Relaxed surfaces of MgNb2Al4 (I4/mmm)

Miller indices refer to the conventional cell with roughly a = 6.7 Å, c = 5.4 Å. A slab's termination, or an adsorbate's site, needn't be the most stable one. Unless it was free, the lattice is the bulk crystal's, which may come from another functional.

A (101) slab (32 Al, 8 Mg and 16 Nb atoms), relaxed in r2SCAN:
56
Lattice="5.5238 0 0 2.7957 10.7055 0 0 0 31.8453" pbc="T T F"
Mg 5.241 0.234 7.893
Nb 5.398 8.775 8.547
Nb 1.182 3.272 8.577
Al 2.392 0.806 8.677
Al 3.961 2.975 8.675
Al 6.386 6.145 8.711
Al 2.589 8.211 8.729
Al 2.694 4.81 10.316
Al 5.71 1.572 10.436
Al 4.383 6.939 10.362
Al 6.845 10.078 10.443
Nb 5.514 4.313 10.605
Nb 4.129 9.67 10.616
Mg 2.703 2.232 11.641
Mg 6.924 7.469 11.672
Nb 5.523 0.007 12.737
Nb 4.138 5.359 12.694
Al 5.225 2.778 12.948
Al 3.9 8.131 12.939
Al 5.561 10.325 12.935
Al 1.397 4.91 12.952
Al 1.42 1.487 14.643
Al 3.121 3.629 14.649
Al 5.578 6.781 14.647
Al 7.234 8.961 14.643
Nb 2.82 6.4 14.845
Nb 4.188 1.036 14.872
Mg 4.202 9.615 15.884
Mg 5.617 4.218 15.962
Nb 2.835 2.092 16.973
Nb 6.999 7.433 17
Al 5.603 1.641 17.202
Al 2.584 4.872 17.202
Al 4.241 7.052 17.198
Al 6.698 10.204 17.196
Al 1.798 0.35 18.898
Al 4.258 3.508 18.91
Al 5.919 5.702 18.907
Al 2.898 8.923 18.893
Nb 1.5 3.12 19.109
Nb 5.681 8.474 19.151
Mg 4.32 0.895 20.204
Mg 2.895 6.364 20.173
Nb 5.689 4.163 21.23
Nb 4.305 9.519 21.24
Al 1.313 1.556 21.409
Al 2.974 3.755 21.402
Al 5.436 6.894 21.483
Al 7.124 9.023 21.53
Al 1.706 5.622 23.116
Al 3.433 7.688 23.135
Al 3.062 0.153 23.17
Al 4.632 2.322 23.168
Nb 4.421 5.058 23.298
Nb 3.113 10.561 23.268
Mg 1.782 2.893 23.952

A (110) slab (12 Al, 3 Mg and 6 Nb atoms), relaxed in r2SCAN with the first 7 atoms held:
21
Lattice="5.5238 0 0 2.7957 4.7641 0 0 0 27.2138" pbc="T T F"
Mg 0 0 12.183
Al 2.47 1.415 12.183
Al 5.849 3.349 12.183
Al 4.16 2.382 14.13
Nb 2.762 0 14.58
Nb 1.398 2.382 14.58
Al 0 0 15.03
Al 1.587 0.909 7.315
Al 6.732 3.855 7.315
Mg 4.16 2.382 7.652
Al 0 0 9.33
Nb 2.762 0 9.768
Nb 1.398 2.382 9.768
Al 4.16 2.382 10.379
Al 1.672 0.957 16.99
Mg 4.16 2.382 17.03
Al 6.648 3.807 16.99
Al 0 0 19.308
Nb 2.762 0 19.29
Nb 1.398 2.382 19.29
Al 4.16 2.382 19.952

A (112) slab (20 Al, 5 Mg and 10 Nb atoms), relaxed in r2SCAN:
35
Lattice="5.5238 0 0 0 9.587 0 0 0 26.2429" pbc="T T F"
Al 5.145 0 7.834
Al 1.265 1.99 8.4
Nb 4.086 2.44 8.427
Nb 4.086 7.147 8.427
Al 1.265 7.597 8.4
Mg 1.129 4.793 8.663
Al 2.932 0 9.265
Al 3.815 4.793 9.804
Nb 2.78 2.4 10.73
Al 5.521 2.846 10.744
Al 5.521 6.741 10.744
Nb 2.78 7.187 10.73
Mg 5.394 0 10.882
Al 1.667 4.793 11.731
Al 2.469 0 12.133
Al 4.16 1.913 13.121
Nb 1.398 2.381 13.121
Mg 4.16 4.793 13.121
Nb 1.398 7.206 13.121
Al 4.16 7.674 13.121
Al 0.327 0 14.11
Al 1.129 4.793 14.512
Mg 2.926 0 15.361
Nb 0.016 2.4 15.513
Al 2.799 2.846 15.499
Al 2.799 6.741 15.499
Nb 0.016 7.187 15.513
Al 4.504 4.793 16.439
Al 5.387 0 16.978
Mg 1.666 4.793 17.58
Al 1.531 1.99 17.842
Nb 4.234 2.44 17.816
Nb 4.234 7.147 17.816
Al 1.531 7.597 17.842
Al 3.175 0 18.409

A (301) slab (20 Al, 5 Mg and 10 Nb atoms), relaxed in r2SCAN:
35
Lattice="6.779 0 0 3.3895 8.9051 0 0 0 24.1832" pbc="T T F"
Nb 6.779 7.954 7.501
Al 1.295 3.186 7.668
Al 5.484 3.186 7.668
Mg 6.779 0.157 8.03
Al 4.802 6.086 8.112
Al 8.756 6.086 8.112
Nb 3.39 1.203 8.411
Nb 3.39 3.888 9.266
Al 5.4 8.144 9.848
Al 8.158 8.144 9.848
Mg 6.779 5.159 10.092
Al 1.364 2.066 10.184
Al 5.415 2.066 10.184
Nb 3.39 6.341 10.578
Nb 3.39 8.894 11.584
Al 2.053 4.25 11.817
Al 4.726 4.25 11.817
Mg 3.39 1.248 12.092
Al 5.442 7.152 12.366
Al 8.116 7.152 12.366
Nb 6.779 2.507 12.599
Nb 6.779 5.061 13.605
Al 1.364 0.431 13.999
Al 5.415 0.431 13.999
Mg 3.39 6.242 14.091
Al 2.01 3.257 14.336
Al 4.769 3.257 14.336
Nb 6.779 7.514 14.917
Nb 3.39 1.293 15.772
Al 5.366 5.316 16.071
Al 8.192 5.316 16.071
Mg 6.779 2.339 16.153
Al 4.685 8.216 16.516
Al 8.874 8.216 16.516
Nb 3.39 3.448 16.682

A (101) slab (16 Al, 4 Mg and 8 Nb atoms), relaxed in r2SCAN with the first 14 atoms held:
28
Lattice="5.5238 0 0 1.364 5.3527 0 0 0 30.7788" pbc="T T F"
Mg 4.16 3.233 11.656
Nb 0.034 0.026 12.723
Al 2.796 0.429 12.923
Al 1.106 2.603 12.923
Al 4.485 1.742 14.656
Al 2.796 3.916 14.656
Nb 5.558 4.319 14.856
Mg 1.432 1.113 15.923
Nb 4.194 3.259 16.989
Al 3.902 0.483 17.19
Al 1.432 3.662 17.19
Al 5.591 1.796 18.922
Al 3.121 4.975 18.922
Nb 2.83 2.199 19.122
Mg 6.661 5.177 7.823
Nb 2.647 2.057 8.459
Al 5.414 2.519 8.643
Al 3.777 4.624 8.643
Al 4.114 0.66 10.384
Al 1.655 3.823 10.384
Nb 1.401 1.089 10.581
Mg 5.65 4.391 20.199
Nb 1.497 1.163 21.232
Al 4.303 1.634 21.465
Al 2.646 3.767 21.465
Al 6.077 3.016 23.092
Al 4.424 5.144 23.092
Nb 0.258 0.2 23.239

A (111) slab (48 Al, 12 Mg and 24 Nb atoms), relaxed in r2SCAN:
84
Lattice="8.7232 0 0 -1.8132 16.0196 0 0 0 25.6123" pbc="T T F"
Al 4.07 12.506 7.638
Al 2.789 14.76 7.725
Mg 0.161 5.809 7.992
Al 2.926 7.639 7.963
Al 6.355 15.666 8.082
Nb 7.87 2.381 8.401
Nb 5.269 6.255 8.429
Nb 2.536 10.327 8.397
Nb 0.006 14.285 8.357
Al 1.571 1.055 8.801
Al 5.023 9.022 8.793
Al 5.973 0.617 9.213
Al 2.836 5.314 9.216
Al 0.712 8.469 9.182
Al 6.341 13.226 9.156
Mg -0.57 11.027 9.435
Mg 4.557 3.071 9.497
Al 1.956 12.753 9.531
Al 7.113 4.68 9.677
Nb 0.855 3.438 10.034
Nb 6.928 7.425 10.03
Nb 4.327 11.406 10.074
Nb 1.67 15.48 10.052
Al 4.198 14.234 10.499
Al 0.649 6.166 10.785
Mg 3.394 8.053 10.968
Al -0.193 13.633 11.012
Al 7.201 2.367 11.052
Al 5.011 5.684 11.076
Al 1.913 10.453 11.061
Mg -1.758 15.996 11.062
Al 2.767 1.828 11.344
Al 6.263 9.849 11.3
Nb 5.217 0.582 11.917
Nb 2.603 4.537 11.931
Nb -0.053 8.608 11.895
Nb 6.064 12.58 11.888
Al 5.071 3.33 12.493
Al -0.233 11.329 12.49
Mg 2.617 13.24 12.639
Al 0.665 2.746 12.807
Al 6.267 7.494 12.795
Al 4.098 10.798 12.817
Al 0.977 15.546 12.806
Mg 7.748 5.052 12.973
Al 1.875 6.963 13.122
Al 5.294 14.962 13.119
Nb 6.961 1.691 13.695
Nb 4.301 5.712 13.724
Nb 1.695 9.684 13.717
Nb -0.962 13.755 13.682
Al 0.688 0.444 14.268
Al 4.102 8.443 14.313
Al 5.354 12.608 14.537
Mg 3.399 2.296 14.551
Al 1.835 4.659 14.601
Al -0.271 7.839 14.551
Mg 6.971 10.239 14.644
Al 3.164 15.925 14.56
Al 0.993 12.126 14.827
Al 6.167 4.058 15.113
Nb 6.038 6.886 15.539
Nb -0.028 2.812 15.561
Nb 3.437 10.867 15.583
Nb 0.787 14.854 15.578
Al 3.252 13.612 15.935
Al -0.314 5.539 16.081
Mg 5.808 15.221 16.115
Mg 2.212 7.265 16.177
Al 6.205 1.655 16.4
Al 0.929 9.823 16.431
Al -1.194 12.978 16.397
Al 4.024 5.066 16.456
Al 1.884 1.218 16.812
Al 5.342 9.27 16.819
Nb -0.894 7.965 17.215
Nb 5.096 12.037 17.184
Nb 2.495 15.911 17.211
Nb 1.636 4.007 17.255
Al 4.01 2.626 17.531
Al 7.439 10.653 17.649
Mg 1.481 12.483 17.62
Al 7.576 3.532 17.887
Al 6.295 5.786 17.975

A (211) slab (16 Al, 4 Mg and 8 Nb atoms), relaxed in r2SCAN with the first 11 atoms held:
28
Lattice="5.5238 0 0 1.4317 8.6049 0 0 0 25.271" pbc="T T F"
Mg 0 0 10.707
Al 2.796 5.542 10.997
Nb 5.558 5.292 11.371
Al 2.47 1.175 11.495
Al 5.849 2.782 12.573
Nb 4.194 7.27 12.698
Al 1.432 7.019 13.072
Mg 2.796 3.956 13.361
Al 4.16 0.894 13.651
Nb 1.398 0.643 14.025
Al 5.266 5.131 14.149
Nb 5.398 8.099 7.582
Al 2.632 7.819 7.783
Al 5.5 1.707 8.258
Mg 3.873 4.817 8.329
Nb 2.787 1.322 8.721
Al 1.017 5.931 8.82
Nb 1.436 3.355 9.974
Al 4.428 7.459 9.975
Al 4.2 3.03 10.441
Nb 5.557 2.672 15.311
Al 3.154 6.697 15.283
Al 2.814 2.376 15.707
Mg 5.766 7.672 15.912
Al 1.533 4.792 16.299
Nb 4.324 4.493 16.631
Al 1.391 0.414 16.858
Al 4.508 1.532 17.568

A (213) slab (28 Al, 7 Mg and 14 Nb atoms), relaxed in r2SCAN with the first 20 atoms held:
49
Lattice="5.5238 0 0 1.364 14.5764 0 0 0 26.0888" pbc="T T F"
Al 3.053 9.689 10.865
Nb 2.762 2.365 11.086
Al 5.524 2.809 11.16
Al 5.524 6.65 11.796
Nb 2.762 7.094 11.869
Al 3.834 14.345 12.09
Mg 5.524 9.458 12.261
Al 1.689 4.571 12.432
Nb 2.762 11.823 12.653
Al 5.524 12.267 12.726
Al 4.16 1.531 13.363
Nb 1.398 1.975 13.436
Al 2.47 9.227 13.657
Mg 4.16 4.34 13.828
Al 1.689 14.029 13.999
Nb 1.398 6.704 14.219
Al 4.16 7.148 14.293
Al 4.16 10.989 14.929
Nb 1.398 11.433 15.003
Al 1.106 4.109 15.223
Al 5.122 0.439 7.864
Mg 2.489 10.153 8.007
Nb 5.407 12.487 8.048
Al 2.593 12.945 8.066
Al 1.238 2.343 8.713
Nb 4.047 2.769 8.823
Al 5.131 9.92 8.967
Al 2.886 0.231 9.239
Mg 1.179 5.083 9.441
Nb 4.005 7.463 9.534
Al 1.261 7.935 9.618
Al 1.329 11.736 10.242
Nb 4.132 12.231 10.317
Al 3.841 4.896 10.553
Mg 6.757 14.53 10.839
Mg 4.315 13.897 15.239
Al 5.853 8.916 15.503
Nb 5.567 1.548 15.757
Al 2.854 2.135 15.859
Al 2.916 5.774 16.423
Nb 5.631 6.375 16.508
Mg 2.97 8.632 16.648
Al 1.311 13.514 16.843
Al 4.68 3.84 17.073
Nb 5.651 10.972 17.286
Al 2.917 11.363 17.371
Nb 4.315 1.174 17.948
Al 1.614 0.937 17.96
Al 4.5 13.319 18.146

A (431) slab (32 Al, 8 Mg and 16 Nb atoms), relaxed in r2SCAN with the first 24 atoms held:
56
Lattice="5.5238 0 0 1.4993 17.3496 0 0 0 24.7755" pbc="T T F"
Al 2.796 5.365 10.31
Mg 4.227 12.771 10.413
Al 4.16 2.827 10.517
Nb 5.558 5.241 10.742
Al 6.698 14.131 10.804
Al 4.553 15.99 11.339
Nb 4.194 7.53 11.401
Al 5.591 9.944 11.626
Mg 0 0 11.73
Al 1.432 7.406 11.833
Al 2.47 1.36 12.12
Nb 2.83 9.819 12.059
Al 0.325 3.219 12.655
Nb 1.465 12.109 12.717
Al 2.863 14.522 12.942
Mg 2.796 4.579 13.046
Al 4.227 11.984 13.149
Al 5.266 5.938 13.437
Nb 5.625 14.398 13.375
Al 3.121 7.798 13.971
Nb 4.261 16.687 14.033
Al 4.16 1.751 14.259
Mg 5.591 9.157 14.362
Al 1.499 16.563 14.466
Al 1.743 2.598 7.49
Nb 2.679 11.237 7.594
Al 4.208 13.569 7.623
Al 5.454 11.085 7.899
Mg 4.361 3.741 7.985
Al 1.293 5.223 8.113
Nb 1.474 13.369 8.189
Al 4.327 6.715 8.618
Al 5.54 0.784 8.85
Nb 5.655 15.661 8.837
Al 2.903 15.69 8.875
Mg 1.274 8.284 9.189
Nb 2.795 0.714 9.357
Al 3.87 9.515 9.397
Nb 1.386 2.945 10.131
Al 1.726 11.412 10.071
Nb 1.41 1.634 14.644
Al 2.569 10.516 14.704
Nb 5.524 3.865 15.418
Al 5.949 12.413 15.379
Mg 3.021 13.644 15.587
Al 2.779 3.794 15.926
Al 1.393 6.238 15.9
Nb 4.164 6.267 15.938
Al 5.492 15.213 16.158
Nb 2.821 8.559 16.587
Al 3.002 16.705 16.662
Mg 3.958 0.837 16.791
Al 4.364 10.843 16.877
Al 5.611 8.359 17.153
Nb 1.616 10.691 17.182
Al 1.053 1.981 17.285

A (321) slab (48 Al, 12 Mg and 24 Nb atoms), relaxed in r2SCAN with the first 30 atoms held:
84
Lattice="5.5238 0 0 2.931 25.6772 0 0 0 25.4524" pbc="T T F"
Mg 5.591 8.839 10.947
Mg 4.295 21.678 10.947
Nb 5.558 3.525 11.392
Nb 4.261 16.363 11.392
Al 2.538 10.151 11.476
Al 6.765 22.99 11.476
Al 2.796 3.357 11.81
Al 7.023 16.195 11.81
Al 1.432 5.902 11.864
Al 5.659 18.741 11.864
Al 5.917 11.946 12.198
Al 4.62 24.785 12.198
Nb 4.194 5.734 12.282
Nb 2.897 18.573 12.282
Mg 4.16 0.42 12.726
Mg 2.863 13.259 12.726
Nb 2.83 7.944 13.171
Nb 7.057 20.783 13.171
Al 1.106 1.732 13.254
Al 5.334 14.571 13.254
Al 5.591 7.776 13.588
Al 4.227 10.322 13.643
Al 4.295 20.615 13.588
Al 2.931 23.161 13.643
Al 4.485 3.527 13.977
Al 3.189 16.366 13.977
Nb 1.465 10.154 14.06
Nb 5.693 22.993 14.06
Mg 1.432 4.84 14.505
Mg 5.659 17.678 14.505
Mg 5.362 0.195 7.815
Al 2.576 1.664 8.027
Nb 4.054 7.654 8.011
Al 6.276 13.884 7.986
Nb 2.813 20.478 8.021
Al 1.294 7.44 8.236
Al 5.614 9.944 8.225
Al 5.58 20.321 8.237
Al 4.328 22.797 8.232
Al 5.662 3.099 8.572
Nb 2.892 9.666 8.743
Al 4.707 15.963 8.691
Nb 7.141 22.556 8.743
Mg 2.661 4.521 9.267
Mg 7.003 17.576 9.365
Nb 5.734 24.832 9.53
Al 5.262 5.739 9.631
Nb 1.524 11.906 9.632
Al 4.063 18.6 9.623
Al 4.296 11.869 9.751
Al 2.867 14.317 10.028
Al 2.978 24.542 10.136
Al 4.156 1.506 10.166
Nb 1.411 1.292 10.515
Al 3.066 7.535 10.474
Al 7.301 20.408 10.473
Nb 5.649 14.119 10.584
Nb 5.612 12.386 14.937
Nb 4.305 25.237 14.868
Al 3.958 6.144 14.978
Al 2.653 18.948 14.979
Al 2.867 12.173 15.287
Al 6.976 14.814 15.316
Al 7.087 25.039 15.424
Al 2.727 1.81 15.702
Nb 5.499 1.772 15.82
Al 1.761 7.94 15.822
Al 5.891 20.756 15.83
Nb 4.22 14.524 15.922
Mg 2.951 21.78 16.088
Mg 4.362 9.158 16.186
Nb 4.131 4.013 16.71
Nb 2.813 16.8 16.71
Al 5.247 23.393 16.761
Al 1.361 10.58 16.88
Al 1.409 3.735 17.227
Al 5.729 6.238 17.217
Al 5.626 16.559 17.221
Al 4.374 19.034 17.215
Nb 2.969 6.025 17.441
Al 4.447 12.015 17.425
Nb 7.142 18.878 17.431
Al 3.678 25.472 17.466
Mg 1.661 13.483 17.637

A (210) slab (28 Al, 7 Mg and 14 Nb atoms), relaxed in r2SCAN:
49
Lattice="5.4899 0 0 0 15.1584 0 0 0 25.1062" pbc="T T F"
Al 0 14.968 7.621
Al 2.745 8.632 7.707
Nb 1.46 6.211 8.109
Nb 4.03 6.211 8.109
Al 2.745 3.671 8.214
Mg 2.745 13.926 8.399
Al 0 12.217 8.488
Al 0 3.9 8.824
Al 2.745 10.985 8.83
Mg 0 9.115 9.342
Nb 1.363 1.489 9.446
Nb 4.127 1.489 9.446
Al 0 14.311 10.086
Al 2.745 7.394 10.157
Al 0 6.39 10.417
Mg 2.745 4.735 10.891
Nb 1.368 12.128 11.031
Nb 4.122 12.128 11.031
Al 2.745 14.656 11.038
Al 2.745 9.767 11.428
Al 0 2.715 11.576
Al 2.745 2.026 11.839
Al 0 9.962 12.135
Mg 0 0 12.553
Nb 1.376 7.579 12.553
Nb 4.114 7.579 12.553
Al 0 5.197 12.971
Al 2.745 13.133 13.268
Al 0 12.444 13.53
Al 2.745 5.392 13.679
Al 2.745 0.502 14.068
Nb 1.368 3.031 14.075
Nb 4.122 3.031 14.075
Mg 2.745 10.424 14.215
Al 0 8.768 14.689
Al 2.745 7.765 14.949
Al 0 0.847 15.02
Nb 1.363 13.67 15.66
Nb 4.127 13.67 15.66
Mg 0 6.043 15.764
Al 2.745 4.174 16.276
Al 0 11.258 16.282
Al 0 2.941 16.618
Mg 2.745 1.232 16.708
Al 2.745 11.487 16.892
Nb 1.46 8.947 16.997
Nb 4.03 8.947 16.997
Al 2.745 6.526 17.399
Al 0 0.19 17.485

A (411) slab (28 Al, 7 Mg and 14 Nb atoms), relaxed in r2SCAN with the first 19 atoms held:
49
Lattice="8.7232 0 0 2.5484 9.1812 0 0 0 25.8534" pbc="T T F"
Nb 8.68 4.956 10.958
Al 2.797 0.669 11.18
Mg 3.455 3.965 11.352
Al 4.113 7.261 11.524
Nb 6.953 2.974 11.745
Al 8.474 7.496 12.115
Al 6.252 5.651 12.163
Nb 5.225 0.991 12.533
Al 1.891 5.885 12.755
Mg 0 0 12.927
Al 9.381 3.296 13.099
Nb 6.046 8.19 13.32
Al 2.797 1.686 13.738
Al 5.019 3.531 13.69
Nb 4.319 6.208 14.108
Al 7.159 1.921 14.33
Mg 7.817 5.216 14.502
Al 8.474 8.512 14.674
Nb 2.591 4.225 14.896
Al 5.137 0.931 7.442
Nb 4.298 3.485 7.946
Al 9.62 8.47 8.043
Mg 7.654 2.338 8.356
Al 8.419 6.035 8.471
Nb 2.728 1.758 8.574
Al 1.869 4.346 8.959
Al 4.055 6.152 8.955
Nb 3.436 8.921 9.37
Al 6.25 4.655 9.53
Mg 6.756 8.002 9.719
Al 5.047 1.969 10.01
Nb 10.45 6.949 10.155
Al 0.682 2.274 10.532
Al 7.181 0.397 10.597
Al 10.589 6.907 15.321
Al 4.091 8.784 15.256
Nb 0.822 2.233 15.698
Al 6.225 7.212 15.843
Mg 4.515 1.179 16.134
Al 5.022 4.526 16.323
Nb 7.836 0.26 16.483
Al 7.217 3.029 16.899
Al 9.402 4.835 16.894
Nb 8.543 7.423 17.279
Al 2.853 3.146 17.383
Mg 3.617 6.844 17.498
Al 1.652 0.711 17.81
Nb 6.974 5.696 17.908
Al 6.135 8.25 18.412
